Relaxed surfaces of TiSn6O8 (F-43m)

Miller indices refer to the conventional cell with roughly a = 10.5 Å. A slab's termination, or an adsorbate's site, needn't be the most stable one. Unless it was free, the lattice is the bulk crystal's, which may come from another functional.

A (221) slab (48 O, 36 Sn and 6 Ti atoms), relaxed in r2SCAN with the first 42 atoms held:
90
Lattice="7.5368 0 0 0 22.6103 0 0 0 27.8973" pbc="T T F"
Sn 3.768 10.209 11.622
O 3.768 3.27 11.665
Ti 0 10.049 11.678
Sn 0 21.195 11.735
O 1.529 19.861 12.206
O 6.008 19.861 12.206
O 3.768 14.833 12.397
Sn 2.004 13.149 12.454
Sn 5.533 13.149 12.454
O 3.768 12.052 12.592
Sn 2.004 1.924 12.679
Sn 5.533 1.924 12.679
O 2.272 17.327 13.102
O 5.265 17.327 13.102
O 3.768 0.983 13.262
O 0 9.55 13.442
Sn 0 16.489 13.398
Sn 3.768 4.865 13.511
Ti 3.768 16.33 13.455
O 2.239 3.532 13.983
O 5.297 3.532 13.983
Sn 1.765 19.43 14.23
Sn 5.772 19.43 14.23
O 0 21.114 14.173
O 0 18.332 14.369
Sn 1.765 8.205 14.456
Sn 5.772 8.205 14.456
O 1.496 0.997 14.878
O 6.041 0.997 14.878
O 0 7.264 15.038
Ti 0 0 15.231
Sn 3.768 0.159 15.175
O 3.768 15.831 15.218
Sn 0 11.146 15.288
O 1.529 9.812 15.759
O 6.008 9.812 15.759
O 3.768 4.784 15.95
Sn 2.004 3.1 16.007
Sn 5.533 3.1 16.007
O 3.768 2.003 16.145
Sn 2.004 14.485 16.232
Sn 5.533 14.485 16.232
Sn 1.872 5.477 7.456
Sn 5.665 5.477 7.456
O 0 4.681 7.842
Sn 0 8.62 8.37
O 1.491 7.217 8.583
O 6.046 7.217 8.583
O 3.768 2.327 8.879
Sn 1.891 11.886 9.246
Sn 5.646 11.886 9.246
O 2.236 4.775 9.445
O 5.3 4.775 9.445
O 3.768 11.119 9.656
Sn 0 3.784 9.789
Ti 3.768 3.646 9.868
Sn 3.768 15.018 10.166
O 2.278 13.609 10.368
O 5.258 13.609 10.368
O 0 8.67 10.516
Sn 1.829 6.643 10.64
Sn 5.708 6.643 10.64
O 0 5.66 10.771
Sn 1.894 18.179 11.078
Sn 5.643 18.179 11.078
O 1.477 11.118 11.232
O 6.06 11.118 11.232
O 0 17.4 11.447
O 2.219 7.409 16.499
O 5.318 7.409 16.499
O 3.768 13.524 16.718
O 0 22.004 16.782
Sn 3.768 17.429 16.882
Sn 0 6.417 16.96
Ti 3.768 6.366 16.964
O 0 11.146 17.48
O 2.283 16.152 17.526
O 5.254 16.152 17.526
Sn 1.806 9.253 17.771
Sn 5.73 9.253 17.771
O 0 8.263 17.933
O 1.544 13.702 18.274
O 5.993 13.702 18.274
O 3.768 6.121 18.588
Ti 0 12.572 18.638
Sn 3.768 12.672 18.671
Sn 1.888 15.438 19.491
Sn 5.649 15.438 19.491
O 3.768 14.58 19.632
O 0 12.177 20.232
